Relaxed surfaces of PdAu6Zn2 (P42/mnm)

Miller indices refer to the conventional cell with roughly a = 8.4 Å, c = 4.2 Å. A slab's termination, or an adsorbate's site, needn't be the most stable one. Unless it was free, the lattice is the bulk crystal's, which may come from another functional.

A (301) slab with H added as an adsorbate (48 Au, 1 H, 8 Pd and 16 Zn atoms), relaxed in RPBE with the first 36 atoms held:
73
Lattice="8.6443 0 0 0 15.2784 0 0 0 21.5089" pbc="T T F"
Au 7.232 0.989 5.849
Au 5.734 8.628 5.849
Au 4.349 0.948 5.931
Au 2.852 3.495 5.861
Au 5.781 3.492 5.936
Au 1.426 6.085 5.89
Au 4.379 6.096 5.854
Au 8.618 8.587 5.931
Au 1.47 11.135 5.861
Au 7.185 11.132 5.936
Au 2.896 13.724 5.89
Au 8.588 13.735 5.854
Zn 1.377 1.062 6
Zn 2.945 8.701 6
Pd 0.038 3.583 6.09
Zn 7.267 6.046 6.064
Pd 4.284 11.222 6.09
Zn 5.7 13.685 6.064
Zn 1.372 4.451 8.242
Zn 2.95 12.09 8.242
Au 2.911 1.834 8.348
Au 8.591 1.87 8.317
Au 4.26 4.382 8.349
Pd 0.002 6.934 8.329
Au 5.79 6.932 8.337
Au 2.836 6.963 8.297
Au 1.411 9.473 8.348
Au 4.375 9.509 8.317
Au 0.062 12.021 8.349
Au 1.486 14.603 8.297
Pd 4.32 14.573 8.329
Au 7.176 14.572 8.337
Zn 5.699 1.82 8.357
Au 7.156 4.4 8.357
Zn 7.267 9.459 8.357
Au 5.81 12.039 8.357
Au 2.828 5.258 10.647
Au 0.057 0.13 10.721
Zn 2.963 0.193 10.652
Au 5.759 0.152 10.696
Au 1.468 2.717 10.689
Pd 4.323 2.718 10.681
Au 7.157 2.683 10.704
Au 8.578 5.267 10.669
Zn 1.381 7.821 10.658
Au 4.275 7.795 10.701
Au 7.227 7.804 10.665
Au 5.818 10.348 10.74
Au 2.855 10.369 10.664
Pd 8.639 10.351 10.692
Zn 7.282 12.835 10.73
Au 1.487 12.898 10.667
Au 4.423 12.919 10.705
Zn 5.7 5.199 10.769
Pd 4.365 6.063 12.91
Zn 1.384 11.244 12.94
Zn 7.246 1.015 13.015
Zn 2.942 3.625 12.953
Zn 5.722 8.636 13.01
Pd 8.561 13.673 12.957
Au 4.29 1.072 13.074
Au 5.75 3.558 13.126
Au 1.459 6.119 13.096
Au 2.885 8.628 13.142
Au 0.022 8.675 13.071
Au 2.866 13.799 13.071
Au 1.419 1.016 13.155
Au 0.045 3.533 13.179
Au 7.171 6.139 13.163
Au 7.2 11.146 13.181
Au 4.202 11.168 13.164
Au 5.746 13.857 13.312
H 7.283 12.936 13.989

A (301) slab with H added as an adsorbate (48 Au, 1 H, 8 Pd and 16 Zn atoms), relaxed in RPBE with the first 36 atoms held:
73
Lattice="8.6443 0 0 0 15.2784 0 0 0 21.5089" pbc="T T F"
Au 7.232 0.989 5.849
Au 5.734 8.628 5.849
Au 4.349 0.948 5.931
Au 2.852 3.495 5.861
Au 5.781 3.492 5.936
Au 1.426 6.085 5.89
Au 4.379 6.096 5.854
Au 8.618 8.587 5.931
Au 1.47 11.135 5.861
Au 7.185 11.132 5.936
Au 2.896 13.724 5.89
Au 8.588 13.735 5.854
Zn 1.377 1.062 6
Zn 2.945 8.701 6
Pd 0.038 3.583 6.09
Zn 7.267 6.046 6.064
Pd 4.284 11.222 6.09
Zn 5.7 13.685 6.064
Zn 1.372 4.451 8.242
Zn 2.95 12.09 8.242
Au 2.911 1.834 8.348
Au 8.591 1.87 8.317
Au 4.26 4.382 8.349
Pd 0.002 6.934 8.329
Au 5.79 6.932 8.337
Au 2.836 6.963 8.297
Au 1.411 9.473 8.348
Au 4.375 9.509 8.317
Au 0.062 12.021 8.349
Au 1.486 14.603 8.297
Pd 4.32 14.573 8.329
Au 7.176 14.572 8.337
Zn 5.699 1.82 8.357
Au 7.156 4.4 8.357
Zn 7.267 9.459 8.357
Au 5.81 12.039 8.357
Zn 2.948 0.208 10.647
Zn 1.363 7.849 10.646
Au 0.127 0.172 10.739
Au 5.743 0.166 10.656
Au 1.528 2.72 10.706
Pd 4.383 2.729 10.665
Au 8.595 5.245 10.697
Au 2.854 5.272 10.651
Au 4.256 7.814 10.702
Au 7.23 7.809 10.671
Au 5.774 10.336 10.718
Au 2.825 10.369 10.686
Pd 8.609 10.354 10.683
Zn 7.212 12.83 10.74
Au 1.44 12.879 10.663
Au 4.331 12.929 10.653
Au 7.239 2.668 10.781
Zn 5.734 5.211 10.76
Zn 3.065 3.732 12.918
Pd 4.426 6.128 12.908
Pd 8.498 13.651 12.899
Zn 7.111 0.816 12.954
Au 4.165 1.132 13.034
Au 1.523 6.284 13.049
Zn 5.736 8.638 13.026
Zn 1.339 11.263 12.968
Au 5.796 3.585 13.106
Au 0.032 8.75 13.106
Au 7.133 11.17 13.141
Au 2.753 13.89 13.063
Au 0.242 3.726 13.243
Au 7.222 6.184 13.165
Au 2.941 8.73 13.198
Au 4.182 11.268 13.171
Au 5.681 13.777 13.161
Au 1.176 0.949 13.43
H 0.699 2.425 14.34

A (301) slab with O2H added as an adsorbate (48 Au, 1 H, 2 O, 8 Pd and 16 Zn atoms), relaxed in RPBE with the first 36 atoms held:
75
Lattice="8.6443 0 0 0 15.2784 0 0 0 21.5089" pbc="T T F"
Au 7.232 0.989 5.849
Au 5.734 8.628 5.849
Au 4.349 0.948 5.931
Au 2.852 3.495 5.861
Au 5.781 3.492 5.936
Au 1.426 6.085 5.89
Au 4.379 6.096 5.854
Au 8.618 8.587 5.931
Au 1.47 11.135 5.861
Au 7.185 11.132 5.936
Au 2.896 13.724 5.89
Au 8.588 13.735 5.854
Zn 1.377 1.062 6
Zn 2.945 8.701 6
Pd 0.038 3.583 6.09
Zn 7.267 6.046 6.064
Pd 4.284 11.222 6.09
Zn 5.7 13.685 6.064
Zn 1.372 4.451 8.242
Zn 2.95 12.09 8.242
Au 2.911 1.834 8.348
Au 8.591 1.87 8.317
Au 4.26 4.382 8.349
Pd 0.002 6.934 8.329
Au 5.79 6.932 8.337
Au 2.836 6.963 8.297
Au 1.411 9.473 8.348
Au 4.375 9.509 8.317
Au 0.062 12.021 8.349
Au 1.486 14.603 8.297
Pd 4.32 14.573 8.329
Au 7.176 14.572 8.337
Zn 5.699 1.82 8.357
Au 7.156 4.4 8.357
Zn 7.267 9.459 8.357
Au 5.81 12.039 8.357
Zn 2.948 0.218 10.629
Zn 1.375 7.819 10.615
Au 4.259 12.917 10.604
Au 5.761 0.143 10.673
Au 0.08 0.177 10.696
Pd 4.322 2.7 10.688
Au 7.15 2.708 10.696
Au 1.462 2.759 10.664
Zn 5.707 5.202 10.749
Au 2.855 5.257 10.659
Au 8.606 5.288 10.664
Au 4.238 7.814 10.688
Au 7.191 7.791 10.656
Pd 8.601 10.336 10.73
Au 2.798 10.382 10.677
Au 5.78 10.358 10.699
Au 1.318 12.845 10.845
Zn 7.247 12.807 10.907
Pd 4.393 6.074 12.907
Zn 7.274 1.136 13.025
Zn 2.975 3.635 12.982
Au 0.074 8.529 12.997
Zn 5.685 8.515 13.001
Au 2.888 13.954 12.974
Pd 8.553 14.127 13.039
Au 4.467 1.068 13.12
Au 5.755 3.591 13.134
Au 1.519 6.049 13.141
Zn 1.479 10.993 13.098
Au 4.16 11.232 13.136
Au 5.777 13.682 13.077
Au 1.596 1.207 13.163
Au 0.034 3.554 13.21
Au 7.198 6.094 13.173
Au 2.929 8.602 13.175
Au 6.985 10.891 13.187
O 0.25 11.428 14.626
O 0.306 12.873 15.031
H 8.183 12.893 15.637

A (301) slab with O2H added as an adsorbate (48 Au, 1 H, 2 O, 8 Pd and 16 Zn atoms), relaxed in RPBE with the first 36 atoms held:
75
Lattice="8.6443 0 0 0 15.2784 0 0 0 21.5089" pbc="T T F"
Au 7.232 0.989 5.849
Au 5.734 8.628 5.849
Au 4.349 0.948 5.931
Au 2.852 3.495 5.861
Au 5.781 3.492 5.936
Au 1.426 6.085 5.89
Au 4.379 6.096 5.854
Au 8.618 8.587 5.931
Au 1.47 11.135 5.861
Au 7.185 11.132 5.936
Au 2.896 13.724 5.89
Au 8.588 13.735 5.854
Zn 1.377 1.062 6
Zn 2.945 8.701 6
Pd 0.038 3.583 6.09
Zn 7.267 6.046 6.064
Pd 4.284 11.222 6.09
Zn 5.7 13.685 6.064
Zn 1.372 4.451 8.242
Zn 2.95 12.09 8.242
Au 2.911 1.834 8.348
Au 8.591 1.87 8.317
Au 4.26 4.382 8.349
Pd 0.002 6.934 8.329
Au 5.79 6.932 8.337
Au 2.836 6.963 8.297
Au 1.411 9.473 8.348
Au 4.375 9.509 8.317
Au 0.062 12.021 8.349
Au 1.486 14.603 8.297
Pd 4.32 14.573 8.329
Au 7.176 14.572 8.337
Zn 5.699 1.82 8.357
Au 7.156 4.4 8.357
Zn 7.267 9.459 8.357
Au 5.81 12.039 8.357
Zn 2.974 0.186 10.624
Au 5.741 0.172 10.643
Zn 1.366 7.855 10.581
Au 1.534 12.902 10.64
Au 0.028 0.129 10.672
Pd 4.297 2.69 10.714
Au 7.151 2.701 10.708
Au 2.892 5.21 10.741
Zn 5.721 5.241 10.748
Au 8.606 5.245 10.699
Au 4.237 7.827 10.684
Au 7.235 7.822 10.664
Au 5.831 10.343 10.717
Pd 0.022 10.368 10.689
Au 2.879 10.389 10.685
Au 4.417 12.916 10.68
Au 1.455 2.738 10.761
Zn 7.287 12.83 10.756
Pd 4.445 6.222 12.907
Au 1.482 6.474 12.858
Pd 0.002 13.666 12.897
Au 1.594 0.802 12.98
Zn 7.237 0.809 13.014
Zn 3.085 3.461 13.033
Zn 5.741 8.655 13.026
Zn 1.425 11.246 12.984
Au 4.436 0.992 13.093
Au 5.746 3.679 13.091
Au 7.231 6.203 13.134
Au 8.616 8.808 13.139
Au 2.949 8.821 13.222
Au 7.248 11.238 13.152
Au 2.914 13.621 13.168
Au 5.829 13.748 13.213
Au 8.489 3.119 13.254
Au 4.39 11.192 13.251
O 1.853 3.627 14.583
O 1.97 5.003 15.15
H 1.232 4.978 15.791

A (301) slab (48 Au, 8 Pd and 16 Zn atoms), relaxed in RPBE with the first 36 atoms held:
72
Lattice="8.6443 0 0 0 15.2784 0 0 0 21.5089" pbc="T T F"
Au 7.232 0.989 5.849
Au 5.734 8.628 5.849
Au 4.349 0.948 5.931
Au 2.852 3.495 5.861
Au 5.781 3.492 5.936
Au 1.426 6.085 5.89
Au 4.379 6.096 5.854
Au 8.618 8.587 5.931
Au 1.47 11.135 5.861
Au 7.185 11.132 5.936
Au 2.896 13.724 5.89
Au 8.588 13.735 5.854
Zn 1.377 1.062 6
Zn 2.945 8.701 6
Pd 0.038 3.583 6.09
Zn 7.267 6.046 6.064
Pd 4.284 11.222 6.09
Zn 5.7 13.685 6.064
Zn 1.372 4.451 8.242
Zn 2.95 12.09 8.242
Au 2.911 1.834 8.348
Au 8.591 1.87 8.317
Au 4.26 4.382 8.349
Pd 0.002 6.934 8.329
Au 5.79 6.932 8.337
Au 2.836 6.963 8.297
Au 1.411 9.473 8.348
Au 4.375 9.509 8.317
Au 0.062 12.021 8.349
Au 1.486 14.603 8.297
Pd 4.32 14.573 8.329
Au 7.176 14.572 8.337
Zn 5.699 1.82 8.357
Au 7.156 4.4 8.357
Zn 7.267 9.459 8.357
Au 5.81 12.039 8.357
Au 0.057 0.137 10.705
Zn 2.946 0.186 10.661
Au 5.74 0.163 10.673
Au 1.468 2.713 10.689
Pd 4.323 2.708 10.687
Au 7.156 2.685 10.711
Au 2.826 5.248 10.651
Au 8.578 5.265 10.669
Zn 1.373 7.821 10.662
Au 4.263 7.778 10.704
Au 7.224 7.801 10.673
Au 5.804 10.325 10.714
Pd 8.637 10.342 10.684
Au 2.849 10.353 10.69
Au 1.489 12.884 10.652
Au 4.383 12.906 10.666
Zn 5.701 5.194 10.77
Zn 7.263 12.829 10.776
Pd 4.36 6.046 12.913
Pd 8.608 13.688 12.92
Zn 7.255 0.968 13.005
Zn 2.938 3.605 12.958
Zn 5.71 8.596 13.01
Zn 1.379 11.243 12.958
Au 4.307 1.042 13.077
Au 5.754 3.547 13.129
Au 1.459 6.13 13.09
Au 0.016 8.683 13.08
Au 7.21 11.182 13.132
Au 2.865 13.767 13.087
Au 1.434 1.003 13.157
Au 0.053 3.523 13.174
Au 7.172 6.129 13.166
Au 2.89 8.64 13.155
Au 4.266 11.161 13.174
Au 5.799 13.771 13.163
